Relaxed structures: amorphous Si66Ca34 oxynitride with 7% N

A learned potential made each cell by melting and quenching, and DFT then relaxed it at 0 K.

A cell of the glass, with its volume free (Ca13N4O57Si25), relaxed in r2SCAN+rVV10:
99
Lattice="11.2304 0 0 0 11.2304 0 0 0 11.2304" pbc="T T T"
Ca 5.383 3.299 0.172
O 3.176 11.113 0.544
O 7.219 7.89 0.687
O 0.088 7.069 0.763
O 9.065 0.071 0.889
Si 9.976 9.883 0.933
O 0.293 10.253 0.965
O 5.464 1.093 1.104
O 8.913 5.978 1.083
Si 7.274 6.278 1.12
O 9.612 2.598 1.301
Si 11.096 3.321 1.323
Si 4.229 0.379 1.756
Si 10.362 6.183 1.774
Ca 2.073 9.165 1.922
Si 9.11 1.249 2.04
O 4.312 3.776 2.115
O 11.029 4.743 2.07
O 0.799 2.24 2.163
O 9.309 9.209 2.261
N 6.473 5.861 2.48
O 4.186 10.165 2.597
O 3.416 1.381 2.77
O 7.76 1.541 2.807
O 2.039 7.141 2.954
O 10.144 0.803 3.211
O 10.211 6.963 3.182
Si 4.158 2.742 3.319
Ca 3.903 5.682 3.266
O 5.438 8.097 3.447
Si 0.452 1.396 3.508
Si 9.259 8.227 3.531
O 6.405 10.714 3.585
O 1.258 11.205 3.55
Si 6.492 6.847 3.812
Si 5.176 9.647 3.847
Si 6.709 1.033 3.923
O 5.586 2.179 3.967
O 7.876 7.686 4.108
O 2.303 9.171 4.425
Si 2.03 7.524 4.525
O 3.516 3.53 4.584
O 9.833 9.113 4.771
O 0.387 2.13 4.89
Si 1.775 10.601 4.986
O 5.931 6.109 5.142
O 3.159 6.705 5.256
O 7.409 0.999 5.412
O 0.603 7.467 5.377
O 4.743 9.691 5.368
Ca 9.642 0.373 5.496
O 2.538 0.43 5.861
Si 10.939 8.693 5.911
O 0.499 10.137 5.945
Ca 5.344 3.978 6.085
Ca 2.14 2.678 6.281
Ca 4.71 7.632 6.58
O 5.073 1.565 6.713
Si 6.641 1.312 6.929
O 7.258 2.833 7.147
Ca 4.043 10.791 7.184
O 10.515 0.903 7.302
O 10.296 8.525 7.345
O 3.715 4.659 7.494
O 2.655 8.829 7.81
Ca 9.28 6.585 7.852
O 5.694 9.087 7.993
N 7.165 0.227 8.072
O 0.755 2.948 8.204
N 7.645 5.081 8.375
Ca 0.38 10.366 8.372
Si 10.703 1.993 8.466
Si 7.796 3.447 8.593
O 9.359 2.911 8.705
Si 3.907 5.327 8.938
O 5.256 6.291 8.925
Si 6.285 10.271 8.854
O 2.685 6.506 9.203
Si 2.453 8.127 9.221
Si 6.79 6.005 9.432
O 7.687 7.422 9.409
O 2.286 11.198 9.393
Ca 1.161 4.661 9.588
O 10.616 6.333 9.568
O 4.903 10.938 9.598
O 10.713 0.953 9.757
O 0.917 8.419 9.817
O 7.051 2.784 9.863
Ca 8.325 0.934 10.034
O 3.705 4.32 10.155
O 7.243 9.91 10.176
Si 3.478 10.534 10.237
O 3.329 8.894 10.417
Si 10.882 7.613 10.493
Si 7.93 8.51 10.607
N 9.624 8.82 10.804
O 6.671 5.508 11.002
O 0.547 3.314 11.136
Ca 1.167 1.044 11.157

A cell of the glass, with its volume free (Ca13N4O57Si25), relaxed in r2SCAN+rVV10:
99
Lattice="11.0156 0 0 0 11.0156 0 0 0 11.0156" pbc="T T T"
O 2.842 3.932 0.123
O 7.721 3.24 0.249
O 4.014 1.516 0.304
Ca 9.033 1.435 0.453
O 10.401 5.609 0.489
Si 10.489 7.178 0.465
O 4.674 7.835 0.918
O 9.068 9.976 0.858
Si 3.82 3.045 0.982
O 2.098 10.729 1.011
O 5.298 3.674 1.092
O 6.884 0.957 1.261
Ca 0.799 4.09 1.353
Ca 2.483 7.976 1.398
Si 6.023 8.553 1.357
Si 6.857 3.666 1.534
O 0.37 1.793 1.844
O 7.415 5.18 1.766
O 10.448 7.994 1.862
O 7.192 7.653 2.006
Si 1.106 0.39 2.188
O 1.602 6.031 2.196
Si 9.811 9.43 2.305
O 5.791 9.787 2.371
Si 6.22 0.326 2.534
O 3.175 2.863 2.498
Si 7.435 6.325 2.89
N 10.952 10.468 2.894
O 6.959 3.085 3.07
O 4.822 0.97 3.165
O 10.26 4.034 3.419
O 2.166 0.645 3.463
O 8.759 9.205 3.512
Si 3.433 1.655 3.555
Si 1.694 6.51 3.717
O 1.929 8.105 3.722
O 7.227 0.615 3.852
O 6.192 6.171 3.927
N 8.84 6.526 3.856
Ca 10.428 1.849 3.995
Si 9.971 5.335 4.315
Si 7.079 2.147 4.373
O 2.949 5.76 4.412
O 0.419 6.019 4.686
Si 8.725 8.112 4.746
Ca 0.848 9.526 5.013
O 3.396 2.162 5.126
O 8.42 2.593 5.175
Si 6.32 6.79 5.442
O 5.946 2.231 5.495
N 7.263 8.166 5.618
O 4.611 4.434 5.748
O 10.005 8.319 5.721
Si 3.711 5.789 5.82
O 0.379 0.66 5.852
O 9.54 4.859 5.898
O 4.748 7.075 5.891
Si 4.599 2.882 6.065
O 6.825 5.6 6.406
Si 8.803 3.502 6.528
Ca 5.513 9.577 6.537
O 10.16 2.645 6.895
O 3.192 10.265 6.901
Ca 0.657 4.995 6.961
O 9.096 0.12 7.125
Si 10.416 1.032 7.073
O 2.723 5.675 7.057
Ca 2.379 1.273 7.154
O 4.283 2.491 7.586
O 6.529 0.054 7.832
Ca 9.253 7.685 7.814
N 7.836 3.69 7.859
Si 6.929 5.133 7.958
O 1.435 3.263 8.298
Si 3.225 9.5 8.337
O 4.585 8.671 8.429
Si 8.018 11.009 8.376
O 0.236 0.967 8.465
O 0.231 6.551 8.508
O 1.824 8.67 8.482
O 5.551 4.893 8.801
O 7.748 6.28 8.778
Ca 3.313 4.445 8.951
O 8.503 9.574 9.109
Ca 6.329 2.271 9.166
Si 1.466 7.281 9.289
Si 0.623 2.341 9.358
O 8.247 1.112 9.476
O 3.219 10.647 9.559
O 2.823 6.556 9.745
Ca 5.128 7.052 9.787
Ca 8.974 4.703 10.089
O 10.498 3.002 10.236
O 1.68 1.605 10.327
O 9.188 7.696 10.597
O 0.806 7.809 10.744
Si 8.355 9.082 10.672
Si 2.787 0.568 10.788
O 6.762 8.955 10.931

A cell of the glass, with its volume free (Ca13N4O57Si25), relaxed in r2SCAN+rVV10:
99
Lattice="11.0583 0 0 0 11.0583 0 0 0 11.0583" pbc="T T T"
Si 10.731 3.351 0.145
O 9.393 4.364 0.297
Ca 4.367 5.217 0.293
N 7.62 8.983 0.276
O 5.865 7.307 0.382
O 1.583 8.735 0.4
O 10.147 9.569 0.467
N 4.755 10.034 0.474
O 8.308 0.522 0.667
Si 7.514 7.29 0.654
O 3.285 2.936 0.792
Si 0.652 10.004 0.756
O 0.137 6.725 1.068
Si 8.679 10.035 1.073
Ca 1.811 1.552 1.646
O 0.226 3.13 1.622
O 6.425 4.276 1.733
O 7.971 6.858 2.093
Si 4.909 10.36 2.102
O 0.597 10.504 2.344
O 4.231 5.401 2.644
O 4.873 0.906 2.652
Ca 8.59 4.746 2.715
Si 0.302 6.786 2.676
O 6.333 9.851 2.669
O 9.046 10.151 2.688
O 3.555 9.757 2.889
O 1.916 6.755 2.961
Si 5.597 4.539 3.055
Ca 7.401 0.887 3.196
O 10.8 8.229 3.306
Si 10.554 9.862 3.373
O 10.605 5.617 3.456
O 2.626 2.144 3.624
Si 3.205 6.131 3.746
Ca 6.564 7.718 3.716
Si 4.159 1.85 3.811
Ca 1.137 3.917 3.816
O 5.172 3.147 3.903
O 8.333 2.789 4.216
O 6.46 5.339 4.169
O 4.099 7.462 4.165
Si 3.713 9.036 4.318
O 2.779 5.096 4.835
O 10.605 10.295 4.893
O 10.947 2.649 5.02
O 5.068 9.617 4.976
O 8.148 7.664 5.198
O 6.908 0.481 5.289
O 4.353 1.116 5.303
O 2.485 9.291 5.32
Si 9.417 2.726 5.442
Ca 10.322 8.131 5.63
Si 5.479 11.005 5.742
Ca 6.627 3.733 5.758
O 8.981 4.197 6.19
Ca 0.382 1.005 6.589
O 9.224 1.627 6.597
Si 7.646 7.716 6.72
O 6.067 8.026 6.911
Si 2.297 9.105 6.944
O 10.482 6.292 7.04
O 1.291 7.812 6.973
Si 9.217 5.317 7.313
Ca 7.885 0.129 7.434
O 7.855 6.2 7.365
O 8.607 8.809 7.431
N 5.393 10.73 7.39
Ca 3.752 1.745 7.571
O 1.777 10.458 7.601
O 1.568 2.606 7.756
O 5.917 2.925 7.764
O 3.645 8.64 7.761
Si 5.227 9.113 7.808
O 1.619 5.278 8.037
Si 0.761 6.64 8.041
Si 1.729 3.831 8.785
O 9.492 4.739 8.793
Si 6.499 2.973 9.26
O 3.292 3.718 9.343
O 5.717 8.859 9.332
O 9.204 10.871 9.285
O 7.634 1.809 9.429
N 0.374 7.33 9.486
Ca 9.453 8.616 9.485
O 3.535 1.146 9.675
O 7.138 4.41 9.722
Ca 2.924 10.154 9.903
O 0.756 3.852 10.107
Si 8.579 5.004 10.103
Si 8.846 1.048 10.216
Si 3.806 2.521 10.416
O 5.41 2.806 10.43
O 10.06 2.034 10.526
O 8.326 6.576 10.462
O 2.603 6.369 10.935
Si 1.233 7.153 10.937
Si 5.862 8.966 10.943
O 1.258 0.161 11.021

A cell of the glass, with its volume free (Ca13N4O57Si25), relaxed in r2SCAN+rVV10:
99
Lattice="11.2408 0 0 0 11.2408 0 0 0 11.2408" pbc="T T T"
Si 10.686 0.361 0.037
Ca 0.459 6.905 0.031
O 6.052 4.277 0.107
Ca 7.513 7.149 0.477
Ca 1.992 2.635 0.653
O 10.912 10.116 0.729
O 11.103 1.651 0.839
O 1.241 4.91 0.78
O 5.157 9.408 1.037
O 9.56 6.544 1.116
N 4.456 1.823 1.197
O 2.07 10.661 1.219
O 8.074 9.271 1.302
O 7.174 2.281 1.393
Ca 3.923 7.466 1.568
Si 0.827 9.892 1.884
O 5.976 6.813 2.139
O 0.963 8.242 2.063
Si 5.743 2.079 2.277
Si 0.917 4.678 2.354
Ca 4.009 10.935 2.391
O 10.487 4.674 2.663
Si 9.62 6.109 2.678
O 1.336 3.201 2.782
O 9.215 0.441 2.894
Ca 10.404 2.358 2.9
O 1.568 5.981 3.139
O 3.322 8.953 3.059
O 5.653 3.402 3.209
Ca 7.361 10.298 3.189
O 5.887 0.814 3.268
O 8.102 5.838 3.293
O 0.289 10.418 3.322
Si 6.588 6.408 3.539
Si 0.733 7.358 3.509
N 10.375 7.121 3.775
Si 10.085 10.876 3.98
O 5.649 5.52 4.521
O 6.796 7.739 4.53
Si 2.964 8.849 4.583
Si 5.833 3.916 4.738
O 9.162 9.773 4.659
O 1.544 8.024 4.789
O 5.714 10.025 4.869
O 10.562 0.791 5.074
O 7.43 3.807 5.17
O 4.117 7.939 5.311
O 2.741 10.303 5.262
Ca 8.964 7.788 5.433
Si 5.64 8.54 5.426
Ca 5.757 0.849 5.825
O 5.002 3.119 5.818
O 9.799 3.099 5.889
Si 9.697 1.496 6.262
Si 8.53 4.026 6.292
O 8.171 1.088 6.494
O 9.101 5.561 6.456
Si 2.803 10.845 6.837
O 3.564 0.997 6.856
O 6.072 8.39 6.989
O 0.419 6.076 7.269
Ca 1.749 7.811 7.347
O 3.748 9.646 7.52
O 10.553 1.334 7.662
Ca 3.705 3.063 7.731
Si 10.157 6.067 7.653
N 1.379 10.536 7.672
O 8.004 3.687 7.819
O 9.534 7.619 7.816
O 6.074 10.875 7.883
Si 5.316 9.473 7.99
O 9.939 10.195 8.272
Si 0.013 11.227 8.257
O 3.342 6.898 8.44
Ca 7.749 0.735 8.726
O 5.074 4.353 8.794
O 9.769 5.227 9.026
Si 9.995 8.713 8.962
Si 8.333 4.482 9.208
O 0.217 8.319 9.476
O 7.258 5.651 9.629
N 5.114 8.775 9.554
Si 3.947 7.48 9.762
O 0.311 0.314 9.869
O 3.302 2.231 9.98
Si 5.673 5.13 9.988
O 8.85 8.768 10.141
Ca 2.192 10.105 10.133
O 6.076 1.893 10.206
O 8.292 3.297 10.345
O 6.897 10.496 10.532
O 4.341 11.152 10.46
O 4.892 6.407 10.642
O 9.109 0.162 10.837
Si 4.51 1.543 10.776
O 2.812 7.966 10.843
Si 5.385 9.913 10.789
Si 6.924 2.919 11.184
Si 8.319 9.982 11.162

A cell of the glass, with its volume free (Ca13N6O58Si27), relaxed in r2SCAN+rVV10:
104
Lattice="11.2578 0 0 0 11.2578 0 0 0 11.2578" pbc="T T T"
O 10.953 11.164 0.02
Ca 9.877 6.094 0.15
Si 6.68 8.806 0.145
Si 3.919 5.83 0.255
Ca 8.785 2.972 0.528
Si 0.62 1.006 0.629
Si 4.364 8.459 0.832
O 3.566 4.337 0.947
O 3.369 9.745 0.867
N 3.575 7.083 1.228
O 7.16 1.265 1.32
O 2.031 0.541 1.371
Ca 10.026 9.724 1.395
N 5.902 8.703 1.632
O 11.052 1.879 1.741
O 4.755 2.314 1.679
O 8.902 4.931 1.728
Si 2.327 10.277 1.988
Si 4.312 3.79 2.353
O 5.686 4.705 2.418
O 0.995 9.497 2.407
Si 6.004 1.545 2.452
O 5.54 0.082 2.961
O 9.575 0.031 3.14
Si 10.219 1.482 3.11
O 9.155 2.721 3.069
Si 6.663 8.411 3.095
O 8.208 8.809 3.097
Si 9.223 4.374 3.206
O 3.227 10.178 3.417
O 6.461 2.448 3.647
O 6.493 6.865 3.634
Si 6.469 5.243 3.722
N 3.492 3.656 3.792
O 10.557 4.87 3.915
Si 4.713 10.478 4.067
O 7.95 4.798 4.151
O 5.652 9.121 4.233
O 11.233 1.652 4.375
Ca 1.805 8.502 4.477
Ca 1.151 3.862 4.84
Ca 9.191 9.783 4.939
O 5.55 5.011 5.074
Si 4.276 3.957 5.234
O 1.374 6.287 5.159
Ca 6.612 1.186 5.397
O 4.607 11.247 5.447
Ca 10.341 6.371 5.678
O 11.045 8.591 5.726
Ca 5.854 7.247 5.878
O 3.597 7.408 5.913
Si 11.152 1.292 6.017
O 4.83 2.752 6.215
O 3.195 4.704 6.228
Si 2.57 6.213 6.215
O 8.244 7.389 6.316
O 7.57 10.58 6.324
O 9.815 2.256 6.437
O 1.283 1.966 6.454
O 1.95 9.848 6.528
N 10.672 11.066 6.616
O 11.137 4.586 6.785
Si 0.354 9.679 6.836
Ca 3.045 0.717 6.935
O 5.569 8.876 7.271
O 7.029 1.994 7.375
Si 10.139 3.539 7.399
Si 6.794 9.84 7.534
Si 5.615 2.662 7.72
O 8.714 4.293 7.712
O 2.132 6.477 7.786
Si 8.279 7.529 7.918
Ca 3.435 8.713 7.938
Ca 8.781 0.74 8.137
O 6.001 4.175 8.211
O 0.287 9.038 8.397
O 7.995 9.065 8.389
Si 7.453 4.784 8.534
O 9.754 7.12 8.513
N 7.085 6.477 8.597
O 6.383 10.984 8.614
N 4.558 1.881 8.751
O 10.593 2.715 8.77
O 3.69 10.68 8.881
Si 4.973 0.306 9.207
O 1.448 4.203 9.248
Si 1.818 5.776 9.214
Si 10.877 7.96 9.407
O 0.63 6.696 9.825
Si 0.307 3.293 9.959
O 3.169 5.874 10.058
O 8.083 1.341 10.242
O 7.774 4.8 10.218
Si 6.834 6.223 10.311
O 5.249 8.629 10.587
O 1.174 2.103 10.737
O 5.452 0.458 10.812
O 10.281 8.316 10.839
Ca 3.567 2.209 10.95
O 10.636 4.063 10.979
O 5.481 5.722 10.961
Si 7.081 0.48 11.127
O 7.589 7.436 11.111
O 7.58 10.155 11.254

A cell of the glass, with its volume free (Ca13N4O57Si25), relaxed in r2SCAN+rVV10:
99
Lattice="11.0762 0 0 0 11.0762 0 0 0 11.0762" pbc="T T T"
Si 9.712 5.555 0.136
Si 4.504 6.022 0.18
O 10.785 11.07 0.323
O 7.48 8.179 0.597
O 10.2 6.892 0.848
O 3.355 3.165 0.947
O 5.867 6.194 1.04
O 1.008 8.853 1.042
Si 8.055 9.656 1
Si 6.495 1.127 1.205
Si 3.523 1.569 1.201
O 9.777 4.23 1.16
O 7.425 2.402 1.424
Si 0.078 3.316 1.361
O 3.391 5.69 1.359
Si 11.044 9.959 1.481
O 4.498 9.635 1.676
Si 6.978 7.128 1.795
O 5.008 1.433 1.916
Si 2.772 4.29 1.946
O 1.174 4.464 1.869
Ca 2.962 8.173 1.887
O 9.464 9.455 1.881
N 7.046 10.721 1.909
O 2.364 1.004 2.128
O 7.993 6.05 2.383
N 10.905 2.171 2.544
Si 5.688 9.833 2.702
O 0.307 10.683 2.899
N 6.505 8.305 2.986
Si 1.035 1.119 3.098
Ca 8.35 3.744 3.212
Ca 9.922 6.832 3.247
Ca 9.14 0.367 3.383
O 3.182 3.723 3.435
O 6.118 3.791 3.83
O 2.518 8.552 4.013
O 2.564 6.004 4.122
O 5.281 10.595 4.05
O 5.506 6.275 4.173
Ca 5.484 1.731 4.275
O 7.906 1.887 4.477
Si 6.424 7.577 4.507
O 1.583 1.072 4.591
Si 2.835 4.562 4.808
Si 5.71 4.859 4.906
O 9.334 5.043 4.935
O 0.345 7.18 4.932
Si 1.944 7.334 4.856
O 7.936 7.185 5.004
Ca 3.16 10.373 5.062
O 8.946 10.946 5.614
O 4.265 4.547 5.687
O 5.656 8.297 5.692
O 1.696 4.106 5.807
Si 8.115 1.211 5.942
Si 8.284 5.815 5.901
O 4.018 1.287 6.078
O 6.814 5.06 6.099
O 2.583 7.176 6.426
O 6.573 1.07 6.519
Ca 1.828 1.971 6.566
Ca 11.064 5.56 6.71
O 1.65 9.638 6.666
O 8.85 2.191 7.031
Ca 10.374 9.77 6.951
Si 5.111 0.651 7.072
O 4.928 10.122 7.124
Si 5.926 8.782 7.228
O 8.901 6.173 7.324
O 0.08 0.891 7.37
Si 1.821 8.264 7.447
O 7.45 9.04 7.608
O 0.444 7.548 7.873
Si 10.103 1.88 8.025
Ca 3.866 5.46 7.999
N 5.264 7.631 8.341
O 10.824 3.329 8.358
O 4.79 1.181 8.57
O 2.022 4.479 8.885
O 2.659 8.391 8.867
Ca 7.813 7.338 8.983
O 10.34 9.604 9.236
O 9.536 1.207 9.398
Si 4.229 8.388 9.403
Si 0.666 4.007 9.574
O 4.71 9.868 9.855
Si 4.776 0.388 9.98
O 10.908 5.353 10.048
O 4.852 4.99 10.1
Ca 0.444 7.79 10.148
Si 9.818 10.847 10.092
O 8.299 5.546 10.443
O 6.114 0.971 10.704
O 8.367 10.405 10.701
O 3.494 0.872 10.83
O 3.953 7.48 10.777
O 0.602 3.007 10.884
Ca 6.809 4.085 11.051
